Relaxed point defects in Ag3AsS4 (Pmn21)

Each is one defect in a periodic cell, named by the atoms that it adds and removes. Nearby atoms may have rearranged, and its site needn't be the most stable one. Unless it was free, the lattice is the bulk crystal's, which may come from another functional.

One interstitial H atom (Ag18As6HS24, charge +1), loosely relaxed in r2SCAN:
49
Lattice="0 6.9903 -6.613 7.8169 0 -6.613 -7.8169 -6.9903 -6.613" pbc="T T T"
Ag 1.878 1.836 -16.891
As -0.033 -1.317 -16.689
S -0.073 0.691 -15.812
Ag -2.138 -2.186 -13.559
Ag 2.103 -2.161 -13.481
Ag 5.739 4.863 -13.538
As -3.904 1.309 -13.391
As 3.896 1.341 -13.393
Ag 0.013 -6.021 -13.2
Ag -0.03 1.015 -13.195
S -2.086 -4.62 -12.732
S -2.108 2.402 -12.717
S 2.07 2.39 -12.713
S -3.864 -0.689 -12.51
S -0.027 -1.357 -12.259
Ag -1.852 -4.882 -10.255
Ag 1.56 2.088 -10.273
Ag -1.635 2.172 -10.266
Ag 6.046 2.158 -10.186
As -0.224 -1.278 -10.1
Ag 4.602 -0.479 -10.122
H 2.449 -1.826 -9.874
Ag -4.089 -0.907 -9.914
Ag 3.884 5.972 -9.935
S -1.965 -2.384 -9.437
S -1.758 4.617 -9.401
S 1.811 4.567 -9.438
S 5.98 4.606 -9.42
S 1.512 -2.59 -9.272
S -6.067 -2.386 -9.339
S -0.072 0.636 -9.079
S -3.936 -5.648 -8.963
S -3.823 1.439 -8.967
S 3.788 1.52 -8.972
Ag 2.151 4.915 -6.976
Ag -2.108 -2.18 -6.934
Ag 2.12 -2.141 -6.789
As 3.903 1.339 -6.781
Ag 0.023 1.181 -6.355
S -5.712 -4.615 -6.071
S -2.156 2.435 -6.057
S 2.151 2.477 -6.059
S -3.889 -0.692 -5.937
S 3.939 -0.679 -5.943
S -0.03 -1.276 -5.674
S 0.025 5.599 -5.653
Ag 1.781 2.158 -3.602
As 0.045 -1.305 -3.481
S 0.001 0.695 -2.577

One interstitial H atom (Ag18As6HS24, charge -1), relaxed in r2SCAN:
49
Lattice="0 6.9903 -6.613 7.8169 0 -6.613 -7.8169 -6.9903 -6.613" pbc="T T T"
Ag 1.788 2.08 -16.977
As -0.017 -1.293 -16.753
S -1.77 -2.421 -16.045
S -0.052 0.721 -15.902
Ag -2.154 -2.189 -13.58
Ag 1.981 -2.067 -13.63
Ag 5.538 4.859 -13.635
As 3.926 1.146 -13.498
As -3.894 1.244 -13.452
Ag -0.021 -6.078 -13.273
Ag 0.208 0.932 -13.297
S -2.023 2.205 -12.824
S 2.172 2.401 -12.789
S -2.059 -4.6 -12.71
S -3.932 -0.762 -12.579
S -0.068 -1.374 -12.272
Ag 1.819 2.056 -10.357
Ag 6.092 2.13 -10.407
Ag -1.718 2.147 -10.335
Ag -5.971 -4.796 -10.2
Ag -1.801 -4.686 -10.192
As -0.052 -1.285 -10.075
Ag -3.987 -0.686 -9.954
Ag 3.914 5.887 -9.897
Ag 3.769 -0.928 -9.695
S 1.811 4.579 -9.461
S -5.982 -2.288 -9.447
S -1.937 -2.228 -9.416
S -1.715 4.606 -9.44
S 1.628 -2.488 -9.345
S 0.018 0.723 -9.208
S -3.888 1.677 -9.079
S -3.879 -5.697 -9.035
S 3.953 1.435 -8.978
Ag 2.031 4.88 -6.993
Ag -1.885 -2.196 -6.946
Ag 2.261 -2.159 -6.943
As 3.92 1.384 -6.78
Ag -0.062 1.155 -6.553
S -5.739 -4.702 -6.223
S -2.174 2.455 -6.209
S 2.123 2.453 -6.082
S 3.93 -0.618 -5.892
S 0.115 -1.255 -5.709
S -0.084 5.566 -5.71
S -3.888 -1.68 -5.517
H -3.914 -2.914 -4.972
As 0.031 -1.28 -3.523
S -0.003 0.734 -2.641

One interstitial H atom (Ag18As6HS24, atomic moments summing to 0.7 μB), loosely relaxed in r2SCAN:
49
Lattice="0 6.9903 -6.613 7.8169 0 -6.613 -7.8169 -6.9903 -6.613" pbc="T T T"
Ag 1.872 1.886 -16.898
As -0.034 -1.32 -16.72
S -0.085 0.693 -15.874
Ag -2.277 -2.173 -13.629
Ag 1.921 -2.058 -13.466
Ag 5.705 4.813 -13.503
As 3.871 1.294 -13.376
As -3.921 1.351 -13.41
Ag -0.005 1.015 -13.26
Ag 0.013 -5.957 -13.145
S -2.108 2.421 -12.76
S -2.114 -4.578 -12.742
S 2.067 2.353 -12.655
S -3.911 -0.641 -12.509
S -0.211 -1.321 -12.38
Ag -1.776 2.247 -10.316
Ag -5.992 -4.826 -10.18
Ag -1.775 -4.739 -10.249
Ag 1.547 2.074 -10.236
Ag 6.036 2.122 -10.168
As -0.087 -1.249 -10.124
Ag 4.54 -0.473 -10.147
Ag -4.012 -0.998 -9.918
H 2.696 -2.088 -9.846
Ag 3.864 5.962 -9.841
S 5.976 4.584 -9.475
S -6.065 -2.374 -9.356
S -1.899 -2.337 -9.434
S 1.791 4.574 -9.405
S -1.787 4.665 -9.376
S 1.786 -2.763 -9.126
S -0.207 0.774 -9.111
S -3.885 -5.63 -8.984
S -3.838 1.338 -8.942
S 3.771 1.516 -8.95
Ag -2.046 -2.129 -6.964
Ag 2.155 4.867 -6.935
Ag 2.23 -2.131 -6.757
As 3.894 1.341 -6.758
Ag -0.018 1.098 -6.543
S -5.711 -4.548 -6.084
S -2.178 2.386 -6.034
S 2.115 2.432 -6.04
S -3.902 -0.748 -5.945
S 3.988 -0.645 -5.86
S 0.025 -1.306 -5.654
S 0.013 5.621 -5.688
As 0.033 -1.291 -3.464
S 0.014 0.708 -2.558

One interstitial Cu atom (Ag18As6CuS24, charge +1), loosely relaxed in r2SCAN:
49
Lattice="0 6.9903 -6.613 7.8169 0 -6.613 -7.8169 -6.9903 -6.613" pbc="T T T"
As -0.035 -1.31 -16.755
Ag 1.868 2.112 -16.82
S -0.017 0.709 -15.886
Ag -2.171 -2.083 -13.606
Ag 5.707 4.904 -13.568
Ag -0.72 0.548 -13.466
As -4.008 1.32 -13.39
As 4.073 1.433 -13.423
Ag -0.049 -5.915 -13.207
S -2.114 -4.524 -12.721
S 2.166 2.337 -12.736
S -2.205 2.389 -12.7
S -3.923 -0.678 -12.489
S 3.953 -0.566 -12.415
Cu 1.68 0.128 -12.386
S 0.129 -1.462 -12.211
Ag 1.806 2.044 -10.254
Ag -1.826 -4.834 -10.248
Ag -1.725 2.161 -10.242
Ag 6.104 2.191 -10.25
As -0.034 -1.34 -9.977
Ag 3.792 5.973 -9.859
Ag -4.028 -1.073 -9.822
Ag 3.803 -1.086 -9.705
S 5.966 4.641 -9.463
S -6.098 -2.468 -9.447
S -1.86 -2.38 -9.38
S 1.741 4.54 -9.428
S -1.848 4.59 -9.429
S 1.739 -2.455 -9.281
S -0.013 0.692 -9.184
S -3.953 -5.621 -8.969
S -3.825 1.343 -8.988
S 3.97 1.357 -8.998
Ag -5.327 -2.185 -7.097
Ag 2.135 4.872 -6.971
Ag -2.251 -2.178 -6.887
Ag 2.126 -1.987 -6.857
As 3.93 1.355 -6.805
Ag 0.111 0.943 -6.561
S -1.933 2.447 -6.151
S -5.764 -4.549 -6.08
S 2.13 2.42 -6.122
S 3.985 -0.629 -5.875
S -0.064 -1.415 -5.687
S 0.021 5.683 -5.71
Ag 1.75 2.029 -3.688
As -0.046 -1.341 -3.492
S -0.033 0.654 -2.594

One interstitial Cu atom (Ag18As6CuS24, charge +3), loosely relaxed in r2SCAN:
49
Lattice="0 6.9903 -6.613 7.8169 0 -6.613 -7.8169 -6.9903 -6.613" pbc="T T T"
As -0.023 -1.329 -16.725
Ag 1.727 1.854 -16.091
S -0.357 0.674 -15.827
Ag -2.329 -2.174 -13.65
Ag 1.995 -2.089 -13.547
Ag 0.614 0.674 -13.453
Ag 5.849 4.759 -13.517
As -4.135 1.394 -13.382
Ag -0.18 -6.149 -13.343
As 4.012 1.342 -13.35
S -2.11 -4.575 -12.808
S 2.2 2.414 -12.655
S -3.843 -0.558 -12.47
S -0.184 -1.398 -12.348
Cu 2.98 -3.408 -11.204
Ag -1.927 -4.66 -10.339
As -0.032 -1.3 -10.183
Ag -1.469 2.213 -10.15
Ag 1.985 2.2 -10.136
Ag 6.079 2.186 -10.126
Ag 3.933 -1.146 -9.99
Ag 3.903 6.067 -9.957
Ag -3.943 -0.93 -9.895
S 1.844 -2.494 -9.484
S 5.968 4.604 -9.486
S -6.007 -2.34 -9.417
S -1.802 -2.315 -9.365
S -1.694 4.64 -9.408
S 1.879 4.633 -9.392
S 0.17 0.665 -9.251
S 4.015 1.167 -9.03
S -3.894 -5.56 -8.928
S -3.718 1.419 -8.95
Ag -1.899 -2.215 -6.897
Ag 2.247 -2.181 -6.872
Ag 2.304 4.905 -6.913
As 3.934 1.272 -6.819
Ag 0.089 1.028 -6.644
S 2.155 2.409 -6.186
S -6.046 -4.621 -6.098
S -3.853 -0.722 -6.002
S -1.996 2.351 -6.036
S 4.036 -0.72 -5.941
S 0.105 -1.327 -5.707
S 0.109 5.588 -5.687
S -2.91 -4.119 -5.544
Ag 1.905 2.205 -3.701
As 0.101 -1.281 -3.501
S 0.108 0.751 -2.663

One interstitial Cu atom (Ag18As6CuS24, charge -1), loosely relaxed in r2SCAN:
49
Lattice="0 6.9903 -6.613 7.8169 0 -6.613 -7.8169 -6.9903 -6.613" pbc="T T T"
Ag 1.693 1.783 -17.218
As -0.01 -1.33 -16.734
S -0.119 0.698 -15.92
Ag 5.637 4.839 -13.657
Ag -2.126 -2.257 -13.592
Ag 2.06 -1.883 -13.559
As 3.944 1.121 -13.638
As -3.857 1.2 -13.521
Ag 0.219 0.819 -13.304
Ag -0.015 -6.1 -13.223
S -1.984 2.185 -12.942
S 2.196 2.31 -12.847
S -2.027 -4.628 -12.579
S -3.911 -0.794 -12.621
S -0.093 -1.443 -12.186
Ag 6.203 1.975 -10.54
Ag -1.595 2.175 -10.454
Ag 1.847 1.925 -10.428
Ag 4.053 -0.154 -10.222
Ag -5.934 -4.709 -10.074
Cu 3.345 -3.063 -10.113
Ag -4.068 -0.498 -10.081
Ag -1.928 -4.503 -10.029
As -0.171 -1.319 -9.994
Ag 4.014 5.711 -9.953
S 1.878 4.501 -9.486
S -1.638 4.603 -9.453
S -5.934 -2.207 -9.363
S 6.126 4.433 -9.431
S -2.126 -2.062 -9.269
S 0.038 0.714 -9.193
S -3.882 1.907 -9.216
S -3.87 -5.859 -9.092
S 1.266 -2.769 -9.148
S 3.999 1.791 -8.878
Ag 2.319 -2.206 -6.966
Ag 2.06 4.802 -7.014
Ag -2.004 -2.1 -6.745
As 3.954 1.393 -6.699
Ag -0.029 1.123 -6.542
S -5.705 -4.711 -6.38
S -2.169 2.411 -6.28
S 3.967 -0.67 -5.955
S 2.145 2.429 -5.982
S 0.154 -1.291 -5.705
S -0.037 5.522 -5.696
S -3.976 -1.8 -5.253
As 0.118 -1.31 -3.514
S 0.052 0.704 -2.607

One interstitial Cu atom (Ag18As6CuS24, atomic moments summing to 0.8 μB), loosely relaxed in r2SCAN:
49
Lattice="0 6.9903 -6.613 7.8169 0 -6.613 -7.8169 -6.9903 -6.613" pbc="T T T"
Ag 1.673 1.673 -17.246
As -0.009 -1.337 -16.719
S -0.113 0.68 -15.88
Ag -2.13 -2.219 -13.592
As 3.917 1.185 -13.63
Ag 5.668 4.908 -13.609
Ag 2.121 -2.005 -13.543
As -3.859 1.232 -13.509
Ag -0.082 -6.132 -13.258
Ag 0.222 0.862 -13.289
S -1.994 2.207 -12.862
S 2.18 2.371 -12.815
S -2.043 -4.608 -12.617
S -3.896 -0.761 -12.612
S -0.038 -1.435 -12.235
Ag 6.229 2.016 -10.55
Ag 1.865 1.932 -10.39
Ag -1.57 2.145 -10.375
Ag 4.161 -0.199 -10.17
Ag -5.927 -4.733 -10.128
Ag -1.877 -4.576 -10.103
Cu 3.232 -3.076 -10.147
As -0.132 -1.324 -10.035
Ag -4.078 -0.54 -10.045
Ag 4.024 5.786 -9.93
S 1.895 4.533 -9.53
S -5.937 -2.241 -9.358
S 6.115 4.451 -9.429
S -1.608 4.594 -9.393
S -2.09 -2.099 -9.348
S 0.074 0.681 -9.178
S -3.908 1.902 -9.231
S -3.852 -5.8 -9.08
S 1.257 -2.801 -9.129
S 4.012 1.791 -8.908
Ag 2.109 4.832 -7.061
Ag 2.21 -2.13 -6.915
Ag -2.081 -2.234 -6.83
As 3.945 1.391 -6.733
Ag -0.027 1.164 -6.495
S -5.732 -4.724 -6.361
S -2.181 2.455 -6.282
S 3.939 -0.653 -5.958
S 2.152 2.456 -6.02
S 0.026 -1.277 -5.718
S 0.014 5.519 -5.677
S -3.962 -1.862 -5.221
As 0.111 -1.308 -3.517
S 0.056 0.711 -2.633

One interstitial Cu atom (Ag18As6CuS24, charge +2, atomic moments summing to 0.8 μB), relaxed in r2SCAN:
49
Lattice="0 6.9903 -6.613 7.8169 0 -6.613 -7.8169 -6.9903 -6.613" pbc="T T T"
As -0.041 -1.375 -16.713
Ag 1.828 1.617 -16.685
S -0.225 0.639 -15.812
Ag -2.364 -2.186 -13.696
Ag 1.988 -2.088 -13.551
Ag 5.794 4.825 -13.541
Ag -0.256 -6.2 -13.353
Ag 0.599 0.635 -13.382
As -4.107 1.396 -13.359
As 3.976 1.352 -13.402
S -2.124 -4.58 -12.776
S 2.16 2.426 -12.724
S -3.799 -0.551 -12.453
S -0.2 -1.441 -12.349
Cu 3.055 -3.304 -11.255
Ag -1.793 -4.738 -10.313
As -0.026 -1.321 -10.18
Ag 6.055 2.109 -10.223
Ag -1.449 2.179 -10.228
Ag 1.937 2.21 -10.219
Ag 3.966 -1.115 -9.952
Ag -3.974 -0.934 -9.862
Ag 3.9 6.103 -9.902
S 1.831 -2.508 -9.532
S 5.952 4.56 -9.505
S -6.02 -2.392 -9.403
S -1.803 -2.346 -9.394
S -1.682 4.622 -9.417
S 1.878 4.63 -9.378
S 0.155 0.647 -9.257
S 3.967 1.218 -9.012
S -3.738 1.446 -8.99
S -3.864 -5.511 -8.895
Ag 2.267 -2.166 -7.001
Ag -1.899 -2.113 -6.944
Ag 2.33 4.912 -6.902
As 3.92 1.278 -6.812
Ag 0.051 1.038 -6.627
S 2.142 2.415 -6.179
S -2.042 2.379 -6.092
S -6.052 -4.675 -6.04
S -3.877 -0.702 -6.005
S 3.993 -0.708 -5.911
S 0.137 -1.339 -5.702
S 0.107 5.545 -5.669
S -2.862 -4.102 -5.601
Ag 1.909 2.157 -3.709
As 0.108 -1.282 -3.503
S 0.09 0.745 -2.661

One interstitial F atom (Ag18As6FS24, charge -1), loosely relaxed in r2SCAN:
49
Lattice="0 6.9903 -6.613 7.8169 0 -6.613 -7.8169 -6.9903 -6.613" pbc="T T T"
As -0.013 -1.365 -16.736
Ag 1.888 1.948 -16.719
S -0.027 0.577 -15.781
Ag 1.905 -2.256 -13.589
Ag -1.988 -2.211 -13.605
Ag 5.74 4.707 -13.548
As -3.927 1.268 -13.408
As 3.952 1.31 -13.407
Ag -0.012 -5.944 -13.131
Ag 0.099 1.405 -12.767
S -2.15 -4.613 -12.687
S -2.196 2.467 -12.747
S 2.292 2.586 -12.687
S -3.828 -0.744 -12.555
S 3.778 -0.692 -12.556
S -0.023 -1.048 -12.454
F -0.002 -3.491 -11.152
As -0.008 -1.713 -10.327
Ag 1.604 1.992 -10.303
Ag -1.524 2.072 -10.298
Ag 6.051 2.056 -10.244
Ag -1.842 -4.951 -10.136
Ag -3.979 -1.009 -9.938
Ag 3.883 -1.008 -9.933
Ag 3.83 5.869 -9.913
S -6.027 -2.475 -9.468
S 5.991 4.538 -9.485
S 1.881 -2.466 -9.393
S -1.914 -2.418 -9.41
S -1.834 4.546 -9.442
S 1.752 4.498 -9.393
S 0.004 0.416 -9.308
S -3.975 -5.735 -8.986
S -3.756 1.34 -8.978
S 3.891 1.375 -9.01
Ag -2.217 -2.052 -6.964
Ag 2.094 -1.896 -7.007
Ag 2.153 4.808 -6.908
Ag 0.077 0.841 -6.788
As 3.924 1.3 -6.82
S -1.993 2.26 -6.116
S 2.085 2.32 -6.131
S -5.689 -4.659 -6.036
S 4.01 -0.703 -5.933
S -0.04 -1.454 -5.673
S 0.007 5.627 -5.71
Ag 1.738 2.041 -3.665
As -0.022 -1.38 -3.48
S -0.025 0.61 -2.568

One interstitial F atom (Ag18As6FS24, charge +1), loosely relaxed in r2SCAN:
49
Lattice="0 6.9903 -6.613 7.8169 0 -6.613 -7.8169 -6.9903 -6.613" pbc="T T T"
As -0.04 -1.549 -16.794
F -0.457 1.511 -16.583
S 0.544 0.418 -15.836
Ag -2.167 -2.185 -13.554
Ag 5.732 4.718 -13.571
Ag 2.074 -2.057 -13.536
As -3.863 1.247 -13.408
As 3.93 1.301 -13.405
Ag 0.048 0.896 -13.288
Ag 0.058 -5.933 -13.197
S -2.1 -4.614 -12.76
S 2.094 2.38 -12.808
S -2.038 2.272 -12.711
S -3.942 -0.752 -12.533
S 3.866 -0.681 -12.482
S -0.071 -1.433 -12.228
Ag -2.636 -4.086 -10.4
Ag 2.532 -4.332 -10.342
Ag 1.898 2.123 -10.348
Ag 6.044 2.093 -10.18
Ag -1.814 2.193 -10.209
Ag -4.032 -1.154 -10.011
As -0.056 -1.237 -10.04
Ag 3.719 5.82 -10.045
Ag 3.778 -1.103 -9.881
S -6.08 -2.54 -9.367
S 1.708 4.517 -9.363
S -1.852 4.649 -9.434
S 5.934 4.581 -9.433
S 0.052 0.807 -9.272
S 1.678 -2.331 -9.207
S -1.849 -2.145 -9.145
S -3.666 -5.896 -8.973
S -3.822 1.204 -8.989
S 3.915 1.303 -9.003
Ag 2.079 4.749 -6.902
As 3.915 1.296 -6.821
Ag 2.133 -2.108 -6.729
Ag -0.004 1 -6.7
Ag -2.163 -2.265 -6.618
S -5.638 -4.575 -6.16
S -2.102 2.343 -6.053
S 2.114 2.326 -6.054
S 4.034 -0.705 -5.944
S -0.018 5.637 -5.719
S -0.009 -1.303 -5.628
Ag 2.115 1.901 -3.597
As -0.022 -1.289 -3.445
S 0.071 0.724 -2.582

One interstitial F atom (Ag18As6FS24, atomic moments summing to 0.8 μB), loosely relaxed in r2SCAN:
49
Lattice="0 6.9903 -6.613 7.8169 0 -6.613 -7.8169 -6.9903 -6.613" pbc="T T T"
As -0.042 -1.36 -16.762
Ag 1.905 1.969 -16.71
S -0.041 0.585 -15.811
Ag -1.964 -2.251 -13.63
Ag 1.911 -2.294 -13.599
Ag 5.751 4.707 -13.564
As -3.904 1.261 -13.374
As 3.946 1.282 -13.405
Ag -0.025 -5.97 -13.211
S -2.148 -4.629 -12.699
Ag 0.108 1.352 -12.693
S -2.172 2.434 -12.682
S 2.274 2.543 -12.679
S -3.815 -0.773 -12.596
S 3.785 -0.734 -12.588
S -0.014 -1.1 -12.456
F -0.062 -3.533 -11.056
As 0.019 -1.721 -10.331
Ag 1.632 2.01 -10.228
Ag -1.571 2.112 -10.165
Ag 6.032 2.081 -10.249
Ag -1.838 -4.791 -10.052
Ag -4.072 -1.021 -10.008
Ag 3.881 -0.998 -9.997
Ag 3.818 5.921 -9.943
S -6.066 -2.482 -9.475
S -1.831 4.579 -9.458
S 5.96 4.556 -9.509
S 1.899 -2.457 -9.389
S -1.948 -2.285 -9.395
S 1.767 4.524 -9.41
S -0.005 0.412 -9.304
S -3.893 -5.692 -8.982
S -3.769 1.285 -8.987
S 3.884 1.367 -9.022
Ag 2.108 -1.969 -6.975
Ag -2.186 -2.149 -6.902
Ag 2.133 4.8 -6.915
Ag 0.076 0.911 -6.792
As 3.919 1.285 -6.823
S -5.697 -4.685 -6.057
S -2.016 2.268 -6.131
S 2.093 2.329 -6.137
S 4.01 -0.717 -5.949
S -0.021 -1.406 -5.689
S 0.004 5.621 -5.73
Ag 1.826 2.027 -3.656
As -0.01 -1.356 -3.501
S -0.008 0.648 -2.617

One interstitial Zn atom (Ag18As6S24Zn, charge +2), loosely relaxed in r2SCAN:
49
Lattice="0 6.9903 -6.613 7.8169 0 -6.613 -7.8169 -6.9903 -6.613" pbc="T T T"
As -0.086 -1.48 -16.625
S 0.378 0.645 -16.193
S -1.952 -2.33 -15.931
Ag 2.025 -1.756 -13.576
Ag 5.681 4.834 -13.595
As -3.81 1.378 -13.468
Ag -2.342 -2.198 -13.379
As 3.943 1.371 -13.412
Ag 0.166 0.99 -13.167
S -2.004 2.381 -12.8
S 2.134 2.469 -12.785
S -2.174 -4.631 -12.652
S 3.966 -0.628 -12.515
S -0.138 -1.354 -12.329
S -4.07 -0.546 -12.326
Zn -6.249 0.414 -11.669
Ag 2.651 -4.198 -10.296
Ag 1.713 2.038 -10.346
Ag -1.85 2.238 -10.308
Ag 5.938 2.174 -10.206
Ag -1.611 -4.929 -10.144
As -0.083 -1.253 -10.118
Ag 3.836 -0.906 -9.934
Ag 3.675 5.93 -9.898
S -1.798 -2.459 -9.454
Ag -4.049 -1.336 -9.526
S 1.662 4.503 -9.449
S -6.175 -2.621 -9.274
S 1.734 -2.187 -9.272
S -0.126 0.749 -9.255
S -3.793 -5.684 -9.019
S -3.827 1.168 -9.004
S 3.828 1.444 -8.958
Ag 2.465 4.769 -7.113
Ag -2.161 -2.136 -6.989
Ag 2.083 -2.022 -6.777
Ag 7.085 0.47 -6.845
As 3.84 1.321 -6.772
Ag -0.024 1.048 -6.659
S -5.663 -4.57 -6.119
S -2.094 2.441 -6.089
S 2.066 2.401 -6.066
S 3.977 -0.683 -5.884
S -0.084 -1.306 -5.693
S 0.17 5.476 -5.643
Ag 1.907 1.934 -3.636
As -0.085 -1.306 -3.514
S -1.913 -2.329 -2.848
S -0.056 0.711 -2.639

One interstitial Zn atom (Ag18As6S24Zn), loosely relaxed in r2SCAN:
49
Lattice="0 6.9903 -6.613 7.8169 0 -6.613 -7.8169 -6.9903 -6.613" pbc="T T T"
Ag 1.616 1.463 -17.174
As -0.089 -1.347 -16.739
S -0.287 0.651 -15.879
Ag -2.27 -2.211 -13.654
As 3.879 1.211 -13.693
Ag 1.962 -1.761 -13.604
As -3.82 1.302 -13.468
Ag 5.562 4.848 -13.546
Ag 0.214 0.875 -13.298
Ag 0.028 -5.995 -13.171
S -1.954 2.282 -12.899
S 2.164 2.393 -12.85
S -2.065 -4.573 -12.648
S -3.931 -0.692 -12.593
S -0.185 -1.413 -12.24
Zn 3.048 -3.093 -10.693
Ag 6.152 1.983 -10.505
Ag 1.748 2.055 -10.416
Ag -1.596 2.156 -10.42
Ag -5.981 -4.688 -10.126
Ag -2.014 -4.487 -10.138
As -0.203 -1.278 -10.056
Ag -4.069 -0.516 -10.011
Ag 4.007 5.835 -9.907
Ag 4.603 -0.5 -9.807
S 6.048 4.41 -9.469
S -5.991 -2.194 -9.389
S 1.91 4.55 -9.448
S -2.122 -2.056 -9.293
S -3.94 1.989 -9.331
S -1.552 4.58 -9.342
S 1.245 -2.742 -9.217
S 0.037 0.71 -9.184
S -3.927 -5.749 -9.035
S 3.893 1.624 -8.923
Ag 2.326 -2.128 -7.042
Ag 2.062 4.851 -6.963
Ag -2.023 -2.09 -6.78
As 3.918 1.408 -6.741
Ag -0.044 1.104 -6.502
S -2.193 2.399 -6.283
S -5.641 -4.552 -6.191
S 2.117 2.459 -6.017
S 3.909 -0.619 -5.905
S 0.139 -1.302 -5.678
S -0.063 5.59 -5.704
S -3.98 -1.453 -5.361
As 0.161 -1.286 -3.492
S 0.051 0.728 -2.59

One interstitial Zn atom (Ag18As6S24Zn, charge +1, atomic moments summing to 0.7 μB), loosely relaxed in r2SCAN:
49
Lattice="0 6.9903 -6.613 7.8169 0 -6.613 -7.8169 -6.9903 -6.613" pbc="T T T"
Ag 2.647 2.752 -16.783
As -0.24 -1.454 -16.662
S 0.465 0.726 -16.192
S -2.109 -2.333 -15.681
Ag 2.043 -1.926 -13.578
Ag 5.75 4.826 -13.543
Ag 0.158 0.978 -13.404
As -3.777 1.348 -13.44
As 3.961 1.352 -13.413
Ag -2.324 -2.254 -13.167
S -1.984 2.381 -12.796
S 2.137 2.437 -12.811
S -2.172 -4.714 -12.592
S 3.917 -0.649 -12.507
S -0.094 -1.311 -12.326
S -4.052 -0.546 -12.291
Zn -6.309 0.357 -11.683
Ag 1.749 2.075 -10.371
Ag -1.832 2.283 -10.29
Ag -1.574 -4.927 -10.081
As -0.048 -1.226 -10.125
Ag 5.854 2.363 -10.121
Ag 3.846 -0.888 -9.959
Ag 3.662 5.928 -9.907
Ag -4.087 -1.425 -9.567
S -1.774 -2.431 -9.462
S 1.625 4.533 -9.501
S -6.252 -2.605 -9.292
S 1.757 -2.171 -9.265
S -0.083 0.78 -9.264
S -3.747 -5.699 -8.994
S -3.77 1.113 -8.986
S 3.809 1.411 -8.933
Ag 2.461 4.785 -7.153
Ag -2.236 -2.146 -7.01
Ag 7.128 0.541 -7.001
Ag 2.029 -2.057 -6.756
Ag 0.001 1.06 -6.68
As 3.836 1.279 -6.747
S -5.59 -4.598 -6.059
S -2.088 2.427 -6.055
S 2.089 2.401 -6.054
S 3.953 -0.734 -5.882
S 0.257 5.516 -5.873
S -0.138 -1.312 -5.739
As -0.121 -1.276 -3.555
Ag 1.997 2 -3.603
S -1.932 -2.305 -2.839
S -0.088 0.774 -2.786

One interstitial Co atom (Ag18As6CoS24, charge +3, atomic moments summing to 2 μB), relaxed in r2SCAN:
49
Lattice="0 6.9903 -6.613 7.8169 0 -6.613 -7.8169 -6.9903 -6.613" pbc="T T T"
Ag 2.565 2.655 -16.939
As -0.074 -1.479 -16.634
S 0.444 0.639 -16.298
S -1.941 -2.334 -15.937
Ag 2.093 -1.772 -13.558
Ag 5.713 4.891 -13.599
As -3.758 1.382 -13.463
Ag -2.284 -2.243 -13.391
As 4.006 1.401 -13.442
Ag 0.2 1.127 -13.072
S -1.979 2.444 -12.795
S 2.226 2.532 -12.809
S -2.124 -4.668 -12.649
S -0.1 -1.28 -12.39
S -4.024 -0.559 -12.33
Co -6.159 0.256 -11.725
Ag 1.709 2.035 -10.414
Ag -1.807 2.27 -10.3
As -0.045 -1.248 -10.184
Ag 5.95 2.202 -10.24
Ag -1.544 -4.924 -10.112
Ag 3.908 -0.79 -9.999
Ag 3.701 5.879 -9.956
Ag -4.092 -1.327 -9.559
S -1.787 -2.434 -9.526
S 1.667 4.502 -9.461
S 1.804 -2.189 -9.406
S -0.071 0.744 -9.28
S -6.177 -2.646 -9.239
S -3.71 -5.741 -9.014
S -3.772 1.17 -9.026
S 3.841 1.505 -8.969
Ag -2.114 -2.095 -7.071
Ag 2.479 4.811 -7.13
Ag 2.036 -1.933 -6.942
Ag 7.214 0.519 -6.892
As 3.875 1.339 -6.78
Ag 0.071 1.054 -6.703
S -5.695 -4.717 -6.134
S -2.009 2.445 -6.141
S 2.116 2.427 -6.057
S 3.929 -0.698 -5.929
S -3.786 -0.626 -5.935
S -0.08 -1.323 -5.727
S 0.211 5.463 -5.657
Ag 2.032 1.979 -3.601
As -0.063 -1.295 -3.528
S -1.901 -2.305 -2.862
S -0.023 0.735 -2.708

One interstitial Co atom (Ag18As6CoS24, charge +1, atomic moments summing to 2 μB), loosely relaxed in r2SCAN:
49
Lattice="0 6.9903 -6.613 7.8169 0 -6.613 -7.8169 -6.9903 -6.613" pbc="T T T"
As -0.028 -1.313 -16.775
Ag 1.887 1.735 -16.745
S -0.186 0.703 -15.895
Ag -2.405 -2.193 -13.776
Ag 1.823 -2.068 -13.624
Ag 5.687 4.84 -13.566
As 3.957 1.224 -13.455
Ag -0.288 -6.147 -13.382
Ag 0.576 0.739 -13.401
As -4.093 1.367 -13.379
S 2.213 2.48 -12.835
S -2.139 -4.536 -12.731
S -3.866 -0.624 -12.517
S -0.283 -1.327 -12.38
Co 3.196 -3.095 -11.458
Ag 6.087 2.053 -10.379
Ag 1.969 2.239 -10.365
Ag -5.91 -4.774 -10.293
Ag -1.443 2.15 -10.321
Ag -1.841 -4.604 -10.238
As 0.008 -1.259 -10.214
Ag -3.97 -0.818 -9.914
Ag 3.966 6.018 -9.874
S 1.824 -2.544 -9.657
Ag 4.067 -1.072 -9.743
S -5.992 -2.303 -9.454
S 6.027 4.532 -9.548
S -1.79 -2.206 -9.363
S -1.601 4.585 -9.422
S 1.924 4.623 -9.381
S 0.227 0.705 -9.295
S -3.719 1.547 -9.063
S 3.99 1.321 -9.008
S -3.875 -5.571 -8.937
Ag 2.576 -2.146 -7.275
Ag -1.792 -1.769 -6.914
Ag 2.224 4.849 -6.895
As 3.909 1.346 -6.811
Ag -0.023 0.927 -6.643
S -2.06 2.354 -6.198
S 2.082 2.384 -6.172
S -5.989 -4.657 -6.092
S 3.979 -0.64 -5.887
S -3.968 -1.112 -5.779
S -2.748 -4.183 -5.736
S 0.316 -1.41 -5.703
S 0.04 5.58 -5.728
As 0.165 -1.286 -3.515
S 0.085 0.741 -2.681
